Relaxed structures from a DFT study of As on O's site at the I2 stacking fault on (0001) in ZnO (P63mc)

They can include metastable forms and reference structures, such as a clean host or a free molecule. Learned potentials proposed many of the starting structures, and made any amorphous part.

A guest at one site (AsO119Zn120, charge -1), relaxed in r2SCAN:
240
Lattice="9.7068 -5.6042 0 0 11.2085 0 -1.6178 -0.934 26.0828" pbc="T T T"
O 4.851 -2.801 1.941
O 8.09 -2.8 1.949
O 3.237 -0.001 1.948
O 6.471 0 1.944
O 1.618 2.804 1.948
O 4.855 2.803 1.941
O 8.087 2.801 1.949
O 0 5.601 1.941
O 3.236 5.604 1.944
O 6.47 5.603 1.949
O 1.62 8.406 1.949
O 0.001 0.001 1.953
Zn 6.467 -3.734 2.571
Zn 1.62 -0.935 2.582
Zn 4.857 -0.936 2.58
Zn 8.089 -0.93 2.581
Zn 0 1.87 2.582
Zn 3.24 1.87 2.572
Zn 6.467 1.866 2.581
Zn 1.618 4.674 2.58
Zn 4.85 4.668 2.581
Zn 8.088 4.669 2.58
Zn 0 7.468 2.571
Zn 3.24 7.47 2.581
O 6.464 -3.731 4.536
O 4.862 -0.939 4.547
O 8.09 -0.924 4.547
O 3.244 1.873 4.537
O 6.463 1.864 4.547
O 1.618 4.68 4.547
O 4.846 4.665 4.547
O 0 7.463 4.536
O 3.245 7.468 4.547
O 1.623 -0.936 4.552
O 0.001 1.873 4.552
O 8.085 4.668 4.551
Zn 4.853 -2.802 5.203
Zn 8.077 -2.795 5.17
Zn 0 0 5.177
Zn 3.249 0.007 5.171
Zn 6.472 0 5.202
Zn 1.63 2.81 5.171
Zn 4.854 2.803 5.204
Zn 8.089 2.788 5.17
Zn 0 5.604 5.203
Zn 3.236 5.604 5.202
Zn 6.459 5.611 5.17
Zn 1.618 8.392 5.17
O 8.062 -2.791 7.13
O 0 0 7.148
O 3.259 0.018 7.131
O 1.645 2.813 7.131
O 8.093 2.773 7.13
O 6.448 5.622 7.13
O 1.614 8.377 7.13
O 4.848 -2.798 7.168
O 6.472 0 7.166
O 4.86 2.806 7.168
O 0 5.597 7.168
O 3.236 5.604 7.166
Zn 1.651 -0.953 7.717
Zn 0 1.906 7.717
Zn 8.057 4.651 7.717
Zn 6.468 -3.734 7.819
Zn 4.852 -0.93 7.816
Zn 8.087 -0.938 7.816
Zn 3.239 1.87 7.82
Zn 6.476 1.868 7.816
Zn 1.621 4.667 7.816
Zn 4.856 4.675 7.816
Zn 0 7.469 7.819
Zn 3.231 7.472 7.816
O 1.686 -0.973 9.663
O 0.001 1.947 9.663
O 8.022 4.631 9.663
O 6.471 -3.736 9.786
O 4.853 -0.931 9.778
O 8.088 -0.936 9.778
O 3.237 1.869 9.787
O 6.474 1.868 9.778
O 1.62 4.669 9.778
O 4.855 4.673 9.778
O 0.001 7.472 9.786
O 3.233 7.472 9.778
Zn 0 0.001 10.132
Zn 4.848 -2.798 10.422
Zn 8.101 -2.816 10.443
Zn 3.218 -0.003 10.443
Zn 6.472 0 10.414
Zn 1.607 2.789 10.443
Zn 4.86 2.806 10.422
Zn 8.096 2.819 10.442
Zn 0.001 5.598 10.422
Zn 3.236 5.605 10.414
Zn 6.49 5.601 10.443
Zn 1.612 8.424 10.443
O 4.799 -2.77 12.402
O 7.996 -2.691 12.416
As 0.001 0.001 12.427
O 3.381 0.026 12.415
O 6.472 0 12.386
O 8.039 2.664 12.415
O 4.909 2.834 12.402
O 1.713 2.915 12.415
O 0 5.541 12.402
O 3.236 5.605 12.386
O 6.327 5.63 12.415
O 1.667 8.27 12.416
Zn 3.168 -1.828 13.029
Zn 0.001 3.657 13.029
Zn 6.54 3.776 13.029
Zn 6.376 -1.822 13.058
Zn 8.097 0.827 13.058
Zn 4.943 0.994 13.058
Zn 3.333 3.784 13.058
Zn 1.61 6.432 13.058
Zn 4.765 6.599 13.058
Zn 7.837 -4.526 13.157
Zn 1.871 1.08 13.156
Zn -0.001 9.049 13.157
O 3.214 -1.855 15.027
O 6.427 -1.848 15.047
O 8.094 0.885 15.047
O 4.894 0.963 15.047
O 0 3.71 15.027
O 6.494 3.749 15.027
O 3.281 3.757 15.047
O 1.613 6.489 15.047
O 4.814 6.567 15.047
O 7.996 -4.617 15.166
O 1.712 0.988 15.166
O 0 9.233 15.166
Zn 1.587 -0.916 15.633
Zn 0.001 1.832 15.632
Zn 8.12 4.688 15.633
Zn 6.386 -3.687 15.732
Zn 8.082 -0.985 15.657
Zn 4.814 -0.902 15.657
Zn 3.322 1.917 15.732
Zn 6.519 1.887 15.657
Zn 1.626 4.62 15.657
Zn 4.894 4.702 15.657
Zn 0 7.374 15.732
Zn 3.189 7.491 15.657
O 1.616 -0.933 17.64
O 4.844 -0.924 17.644
O 8.085 -0.947 17.644
O 0 1.866 17.64
O 6.485 1.871 17.644
O 1.622 4.657 17.644
O 4.863 4.68 17.644
O 8.091 4.671 17.64
O 3.222 7.475 17.644
O 6.442 -3.719 17.703
O 3.265 1.885 17.703
O 0 7.438 17.703
Zn 8.084 -4.667 18.236
Zn 1.623 0.937 18.236
Zn 0 9.335 18.237
Zn 3.226 -1.862 18.256
Zn 6.459 -1.848 18.279
Zn 4.877 0.935 18.279
Zn 8.079 0.913 18.279
Zn 0 3.724 18.256
Zn 6.482 3.742 18.256
Zn 3.249 3.756 18.279
Zn 1.629 6.517 18.279
Zn 4.83 6.539 18.279
O 8.088 -4.669 20.231
O 3.236 -1.868 20.241
O 1.62 0.935 20.231
O 0 3.736 20.241
O 6.472 3.736 20.241
O 0 9.339 20.231
O 6.469 -1.861 20.258
O 4.862 0.934 20.258
O 8.085 0.928 20.258
O 3.239 3.743 20.258
O 1.623 6.533 20.258
O 4.846 6.537 20.258
Zn 1.613 -0.931 20.845
Zn 0 1.863 20.845
Zn 8.094 4.673 20.847
Zn 6.474 -3.738 20.85
Zn 4.848 -0.934 20.868
Zn 8.093 -0.939 20.869
Zn 3.234 1.867 20.85
Zn 6.475 1.874 20.87
Zn 1.615 4.665 20.868
Zn 4.86 4.67 20.87
Zn 0 7.475 20.85
Zn 3.233 7.478 20.869
O 6.472 -3.737 22.833
O 1.616 -0.933 22.829
O 4.851 -0.934 22.845
O 8.09 -0.935 22.847
O 0 1.866 22.829
O 3.235 1.868 22.833
O 6.473 1.871 22.847
O 1.617 4.668 22.845
O 4.857 4.67 22.847
O 8.09 4.671 22.83
O 0 7.474 22.834
O 3.235 7.474 22.846
Zn 8.09 -4.671 23.453
Zn 3.23 -1.864 23.459
Zn 6.47 -1.871 23.457
Zn 1.617 0.933 23.452
Zn 4.853 0.936 23.457
Zn 8.092 0.935 23.459
Zn 0.001 3.73 23.459
Zn 3.237 3.734 23.457
Zn 6.477 3.739 23.463
Zn 1.615 6.538 23.457
Zn 4.856 6.54 23.459
Zn 0 9.341 23.453
O 8.09 -4.671 25.43
O 3.234 -1.866 25.433
O 6.47 -1.87 25.432
O 1.617 0.933 25.429
O 4.854 0.935 25.432
O 8.09 0.935 25.435
O 0.001 3.734 25.433
O 3.236 3.737 25.432
O 6.474 3.738 25.438
O 1.616 6.538 25.432
O 4.855 6.539 25.435
O 0 9.341 25.43
Zn 6.473 -3.736 26.06
Zn -1.616 -0.933 26.062
Zn 1.617 -0.933 26.059
Zn 4.853 -0.934 26.057
Zn 8.089 -0.936 26.054
Zn 0 1.867 26.059
Zn 3.235 1.868 26.054
Zn 6.471 1.868 26.06
Zn 1.618 4.67 26.057
Zn 4.853 4.67 26.06
Zn 0.001 7.474 26.06
Zn 3.234 7.473 26.054

A guest at one site (AsO119Zn120, charge -1), relaxed in r2SCAN:
240
Lattice="9.7068 -5.6042 0 0 11.2085 0 -1.6178 -0.934 26.0828" pbc="T T T"
O 4.854 -2.799 1.958
O 8.092 -2.803 1.958
O 0.002 0.001 1.958
O 3.237 0.002 1.957
O 6.47 0.001 1.953
O 1.62 2.802 1.957
O 4.852 2.801 1.952
O 8.088 2.802 1.958
O 0.003 5.604 1.958
O 3.236 5.603 1.953
O 6.471 5.603 1.958
O 1.618 8.409 1.958
Zn 6.472 -3.736 2.58
Zn 1.619 -0.933 2.585
Zn 4.855 -0.933 2.585
Zn 8.089 -0.933 2.577
Zn 0.002 1.869 2.585
Zn 3.237 1.869 2.586
Zn 6.47 1.868 2.58
Zn 1.62 4.671 2.585
Zn 4.853 4.669 2.58
Zn 8.089 4.67 2.583
Zn 0 7.473 2.58
Zn 3.236 7.471 2.577
O 6.473 -3.736 4.55
O 8.09 -0.933 4.548
O 6.471 1.868 4.55
O 4.853 4.67 4.55
O 0 7.474 4.55
O 3.237 7.473 4.548
O 1.619 -0.935 4.557
O 4.858 -0.935 4.557
O 0 1.87 4.557
O 3.239 1.87 4.557
O 1.619 4.675 4.557
O 8.086 4.669 4.556
Zn 4.855 -2.807 5.186
Zn 8.085 -2.798 5.186
Zn -0.002 -0.001 5.181
Zn 3.239 -0.001 5.182
Zn 6.477 0.003 5.187
Zn 1.619 2.806 5.182
Zn 4.86 2.806 5.188
Zn 8.089 2.798 5.186
Zn -0.004 5.608 5.186
Zn 3.241 5.608 5.187
Zn 6.467 5.607 5.186
Zn 1.619 8.401 5.186
O 4.855 -2.813 7.152
O 8.079 -2.795 7.153
O -0.005 -0.003 7.15
O 3.242 -0.003 7.151
O 6.483 0.006 7.153
O 1.619 2.809 7.151
O 4.865 2.809 7.154
O 8.089 2.791 7.152
O -0.009 5.611 7.152
O 3.246 5.611 7.153
O 6.461 5.61 7.152
O 1.619 8.394 7.153
Zn 6.472 -3.737 7.812
Zn 1.618 -0.943 7.77
Zn 4.87 -0.943 7.769
Zn 8.091 -0.933 7.813
Zn -0.007 1.873 7.77
Zn 3.244 1.873 7.771
Zn 6.472 1.867 7.813
Zn 1.618 4.689 7.769
Zn 4.853 4.672 7.813
Zn 8.074 4.661 7.768
Zn 0 7.474 7.812
Zn 3.238 7.474 7.813
O 4.894 -0.956 9.726
O 1.619 -0.942 9.733
O -0.006 1.872 9.733
O 3.243 1.872 9.734
O 8.051 4.648 9.726
O 1.619 4.716 9.726
O 6.48 -3.742 9.777
O 8.1 -0.938 9.778
O 6.464 1.862 9.778
O 4.844 4.667 9.778
O -0.001 7.483 9.777
O 3.238 7.483 9.778
Zn -0.032 -0.018 10.314
Zn 3.269 -0.019 10.314
Zn 1.618 2.84 10.314
Zn 4.863 -2.802 10.426
Zn 8.098 -2.806 10.434
Zn 6.476 -0.007 10.426
Zn 4.846 2.798 10.434
Zn 8.082 2.803 10.426
Zn 0.005 5.612 10.426
Zn 3.232 5.612 10.426
Zn 6.468 5.597 10.426
Zn 1.619 8.416 10.434
O -0.066 -0.038 12.263
O 3.303 -0.038 12.263
O 1.618 2.879 12.263
O 4.859 -2.801 12.393
O 8.094 -2.804 12.406
O 6.473 -0.004 12.393
O 4.85 2.8 12.406
O 8.085 2.804 12.392
O 0.004 5.608 12.393
O 3.233 5.608 12.393
O 6.471 5.6 12.392
O 1.618 8.411 12.406
Zn 1.619 0.934 12.727
Zn 6.473 -1.868 13.047
Zn 8.09 0.934 13.025
Zn 6.471 3.736 13.048
Zn 1.619 6.54 13.047
Zn 4.854 6.538 13.025
Zn 8.108 -4.679 13.052
Zn 3.235 -1.848 13.053
Zn 4.836 0.925 13.053
Zn 0.018 3.725 13.053
Zn 3.219 3.725 13.053
Zn 0.002 9.361 13.052
O 7.945 -4.654 15.026
O 3.294 -2 15.026
O 6.426 -1.841 15.029
As 1.619 0.935 15.017
O 8.09 0.933 14.999
O 4.999 0.95 15.026
O 6.518 3.763 15.029
O -0.085 3.852 15.026
O 3.322 3.854 15.026
O 1.618 6.485 15.029
O 4.854 6.539 14.999
O -0.058 9.207 15.026
Zn 6.386 -3.686 15.674
Zn 1.617 -1.225 15.749
Zn 4.792 -0.898 15.655
Zn 8.004 -0.886 15.674
Zn 6.558 1.918 15.674
Zn -0.252 2.013 15.749
Zn 3.489 2.014 15.749
Zn 1.618 4.598 15.655
Zn 4.94 4.72 15.674
Zn 8.152 4.706 15.655
Zn 0.001 7.373 15.674
Zn 3.235 7.374 15.673
O 4.854 -0.934 17.649
O 1.618 4.67 17.649
O 8.09 4.67 17.649
O 6.449 -3.727 17.658
O 1.618 -1.03 17.749
O 8.071 -0.919 17.658
O -0.083 1.916 17.749
O 3.32 1.916 17.749
O 6.494 1.877 17.658
O 4.873 4.685 17.658
O -0.003 7.449 17.658
O 3.24 7.449 17.658
Zn 1.619 0.934 18.092
Zn 8.05 -4.685 18.3
Zn 3.269 -1.894 18.3
Zn 6.467 -1.865 18.276
Zn 4.894 0.919 18.3
Zn 8.09 0.934 18.297
Zn 6.476 3.739 18.276
Zn -0.006 3.778 18.3
Zn 3.243 3.778 18.3
Zn 1.618 6.533 18.276
Zn 4.854 6.539 18.297
Zn -0.033 9.314 18.3
O 1.618 0.934 20.16
O 8.072 -4.679 20.282
O 3.252 -1.879 20.281
O 6.473 -1.869 20.26
O 4.872 0.926 20.282
O 8.09 0.934 20.274
O 6.471 3.736 20.26
O -0.001 3.756 20.282
O 3.238 3.756 20.282
O 1.618 6.54 20.26
O 4.854 6.539 20.274
O -0.016 9.33 20.282
Zn 1.618 -0.913 20.813
Zn 0.018 1.858 20.813
Zn 3.218 1.858 20.813
Zn 6.469 -3.73 20.888
Zn 4.859 -0.937 20.89
Zn 8.083 -0.934 20.887
Zn 6.475 1.875 20.887
Zn 1.618 4.677 20.89
Zn 4.861 4.67 20.887
Zn 8.084 4.667 20.89
Zn 0.004 7.467 20.888
Zn 3.233 7.467 20.887
O 1.618 -0.929 22.815
O 0.004 1.866 22.815
O 3.232 1.866 22.815
O 6.47 -3.733 22.866
O 4.855 -0.935 22.868
O 8.086 -0.933 22.866
O 6.474 1.872 22.866
O 1.618 4.672 22.868
O 4.858 4.671 22.866
O 8.089 4.67 22.868
O 0.002 7.47 22.866
O 3.234 7.469 22.866
Zn 1.618 0.934 23.443
Zn 8.101 -4.663 23.457
Zn 3.224 -1.862 23.456
Zn 6.47 -1.867 23.482
Zn 4.843 0.941 23.455
Zn 8.09 0.934 23.478
Zn 0 3.723 23.456
Zn 3.237 3.724 23.455
Zn 6.474 3.738 23.483
Zn 1.618 6.536 23.482
Zn 4.854 6.539 23.478
Zn 0.012 9.347 23.457
O 8.094 -4.668 25.44
O 3.232 -1.865 25.438
O 1.618 0.934 25.427
O 4.851 0.936 25.438
O 0.001 3.732 25.438
O 3.236 3.733 25.438
O 0.004 9.344 25.44
O 6.472 -1.868 25.458
O 8.09 0.934 25.455
O 6.473 3.737 25.458
O 1.618 6.539 25.458
O 4.854 6.539 25.455
Zn 3.237 -3.73 26.066
Zn 6.476 -3.739 26.066
Zn -1.613 -0.931 26.064
Zn 1.619 -0.929 26.064
Zn 4.849 -0.931 26.059
Zn 0.005 1.866 26.064
Zn 3.232 1.866 26.059
Zn 6.467 1.866 26.066
Zn -1.612 4.668 26.066
Zn 1.618 4.665 26.059
Zn 4.849 4.668 26.066
Zn 0 7.478 26.066

A guest at one site (AsO119Zn120, charge -1), relaxed in r2SCAN:
240
Lattice="9.7068 -5.6042 0 0 11.2085 0 -1.6178 -0.934 26.0828" pbc="T T T"
O 4.852 -2.816 1.941
O 8.079 -2.796 1.941
O -0.007 -0.005 1.928
O 3.236 -0.009 1.94
O 6.478 -0.005 1.928
O 1.611 2.806 1.94
O 4.861 2.806 1.94
O 8.1 2.809 1.941
O -0.011 5.609 1.941
O 3.236 5.611 1.928
O 6.483 5.609 1.941
O 1.619 8.393 1.941
Zn 6.472 -3.737 2.598
Zn 1.605 -0.944 2.56
Zn 4.867 -0.944 2.561
Zn 8.087 -0.934 2.6
Zn -0.014 1.861 2.56
Zn 3.236 1.867 2.553
Zn 6.486 1.861 2.56
Zn 1.617 4.685 2.561
Zn 4.855 4.685 2.56
Zn 8.091 4.67 2.6
Zn 0 7.472 2.599
Zn 3.236 7.469 2.6
O 1.591 -0.95 4.52
O 4.882 -0.95 4.52
O -0.027 1.851 4.52
O 3.236 1.867 4.521
O 6.499 1.851 4.52
O 1.619 4.701 4.52
O 4.854 4.702 4.52
O 6.472 -3.737 4.562
O 8.088 -0.934 4.565
O 8.091 4.67 4.565
O 0.001 7.472 4.562
O 3.236 7.47 4.565
Zn 3.236 -0.035 5.093
Zn 1.589 2.818 5.093
Zn 4.884 2.819 5.094
Zn 4.854 -2.802 5.211
Zn 8.091 -2.804 5.211
Zn 0.006 0.002 5.218
Zn 6.467 0.002 5.219
Zn 8.089 2.8 5.211
Zn 0.002 5.603 5.211
Zn 3.236 5.598 5.219
Zn 6.471 5.603 5.211
Zn 1.618 8.407 5.211
O 3.236 -0.071 7.034
O 1.557 2.837 7.034
O 4.915 2.837 7.034
O 4.847 -2.812 7.174
O 8.085 -2.792 7.174
O 0.029 0.016 7.187
O 6.443 0.016 7.187
O 8.095 2.812 7.174
O -0.011 5.602 7.174
O 3.236 5.571 7.187
O 6.484 5.603 7.174
O 1.625 8.396 7.174
Zn 3.236 1.867 7.522
Zn 6.472 -3.737 7.806
Zn 1.656 -0.93 7.832
Zn 4.817 -0.93 7.832
Zn 8.068 -0.922 7.813
Zn 0.023 1.897 7.832
Zn 6.449 1.897 7.832
Zn 1.604 4.634 7.832
Zn 4.869 4.635 7.832
Zn 8.112 4.682 7.814
Zn 3.236 7.446 7.814
Zn 0.001 7.471 7.806
O 6.472 -3.736 9.775
O 1.582 -1.076 9.801
O 4.89 -1.075 9.801
O 8.025 -0.897 9.788
O -0.141 1.907 9.8
As 3.237 1.868 9.818
O 6.613 1.907 9.801
O 8.155 4.707 9.788
O 1.515 4.771 9.801
O 4.959 4.773 9.801
O 3.236 7.397 9.789
O 0.001 7.471 9.775
Zn 4.842 -2.913 10.442
Zn 7.999 -2.737 10.442
Zn 0.084 0.048 10.401
Zn 6.388 0.048 10.401
Zn 8.18 2.867 10.442
Zn 3.237 5.507 10.401
Zn -0.1 5.648 10.442
Zn 6.574 5.65 10.442
Zn 1.63 8.295 10.443
Zn 3.235 -0.287 10.564
Zn 1.369 2.944 10.564
Zn 5.103 2.946 10.564
O 4.847 -2.853 12.432
O 8.049 -2.772 12.432
O 0.03 0.017 12.403
O 6.442 0.016 12.403
O 8.13 2.833 12.432
O -0.046 5.623 12.432
O 3.236 5.57 12.403
O 6.519 5.623 12.432
O 1.625 8.356 12.432
O 3.236 -0.109 12.565
O 1.525 2.856 12.565
O 4.948 2.856 12.566
Zn 8.135 -4.64 13.036
Zn 6.422 -1.845 13.036
Zn 1.649 0.951 13.035
Zn 4.823 0.951 13.034
Zn 8.044 0.964 13.036
Zn 3.236 3.7 13.034
Zn 1.614 6.483 13.036
Zn 4.858 6.483 13.036
Zn 0.05 9.364 13.036
Zn 3.236 -1.971 13.126
Zn -0.088 3.787 13.126
Zn 6.561 3.787 13.126
O 8.103 -4.658 15.029
O 6.454 -1.864 15.029
O 1.618 0.933 15.048
O 4.854 0.933 15.048
O 8.077 0.946 15.029
O 3.236 3.735 15.048
O 1.614 6.52 15.029
O 4.859 6.52 15.03
O 0.018 9.345 15.03
O 3.236 -1.91 15.101
O -0.035 3.756 15.101
O 6.508 3.756 15.101
Zn 6.472 -3.737 15.634
Zn 0.001 7.472 15.634
Zn 1.63 -0.929 15.659
Zn 4.843 -0.929 15.659
Zn 8.049 -0.912 15.672
Zn 0.012 1.874 15.659
Zn 3.236 1.867 15.654
Zn 6.461 1.874 15.659
Zn 1.618 4.657 15.659
Zn 4.855 4.656 15.659
Zn 8.13 4.693 15.673
Zn 3.236 7.425 15.672
O 6.472 -3.737 17.622
O 1.62 -0.934 17.644
O 4.852 -0.935 17.643
O 0.002 1.868 17.643
O 3.236 1.867 17.64
O 6.47 1.869 17.643
O 1.618 4.668 17.643
O 4.854 4.667 17.643
O 0.001 7.472 17.622
O 8.077 -0.928 17.651
O 8.102 4.677 17.651
O 3.236 7.458 17.651
Zn 3.236 -1.876 18.247
Zn -0.006 3.739 18.247
Zn 6.478 3.739 18.247
Zn 8.089 -4.662 18.256
Zn 6.464 -1.874 18.256
Zn 1.619 0.934 18.256
Zn 4.853 0.934 18.255
Zn 8.09 0.942 18.254
Zn 3.236 3.734 18.255
Zn 1.61 6.534 18.256
Zn 4.862 6.534 18.254
Zn 0.008 9.335 18.256
O 8.089 -4.668 20.234
O 3.235 -1.87 20.229
O 6.469 -1.871 20.234
O 1.618 0.933 20.236
O 4.853 0.934 20.234
O 8.09 0.936 20.232
O -0.001 3.736 20.229
O 3.236 3.735 20.234
O 6.474 3.737 20.229
O 1.615 6.537 20.234
O 4.856 6.537 20.232
O 0.002 9.338 20.234
Zn 8.088 -0.934 20.846
Zn 6.471 1.869 20.848
Zn 4.855 4.668 20.848
Zn 8.091 4.671 20.849
Zn 3.236 7.47 20.847
Zn 6.471 -3.737 20.856
Zn 1.62 -0.935 20.853
Zn 4.851 -0.935 20.851
Zn 0.001 1.87 20.853
Zn 3.236 1.867 20.854
Zn 1.616 4.667 20.851
Zn 0 7.472 20.856
O 6.471 -3.738 22.828
O 1.618 -0.935 22.829
O 4.852 -0.935 22.826
O 8.089 -0.934 22.822
O 0 1.868 22.829
O 3.235 1.867 22.83
O 6.471 1.867 22.823
O 1.617 4.668 22.826
O 4.853 4.67 22.823
O 8.09 4.67 22.825
O -0.001 7.472 22.828
O 3.237 7.471 22.822
Zn 6.472 -1.868 23.447
Zn 6.471 3.735 23.446
Zn 1.619 6.538 23.447
Zn 8.089 -4.671 23.453
Zn 3.236 -1.871 23.452
Zn 1.618 0.933 23.455
Zn 4.855 0.934 23.452
Zn 8.088 0.933 23.451
Zn -0.002 3.737 23.452
Zn 3.237 3.737 23.452
Zn 4.853 6.537 23.451
Zn 0 9.339 23.453
O 8.086 -4.67 25.424
O 3.236 -1.873 25.424
O 6.474 -1.87 25.416
O 1.618 0.933 25.428
O 4.857 0.935 25.423
O 8.089 0.933 25.42
O -0.003 3.738 25.424
O 3.239 3.738 25.423
O 6.469 3.734 25.416
O 1.618 6.54 25.416
O 4.853 6.537 25.42
O 0 9.336 25.424
Zn 4.858 -0.937 26.046
Zn 1.618 4.674 26.046
Zn 8.085 4.667 26.047
Zn 6.467 -3.734 26.057
Zn 1.618 -0.939 26.053
Zn 8.084 -0.932 26.058
Zn -0.003 1.87 26.053
Zn 3.239 1.869 26.052
Zn 6.476 1.871 26.058
Zn 4.859 4.672 26.058
Zn 0.001 7.466 26.057
Zn 3.235 7.466 26.058
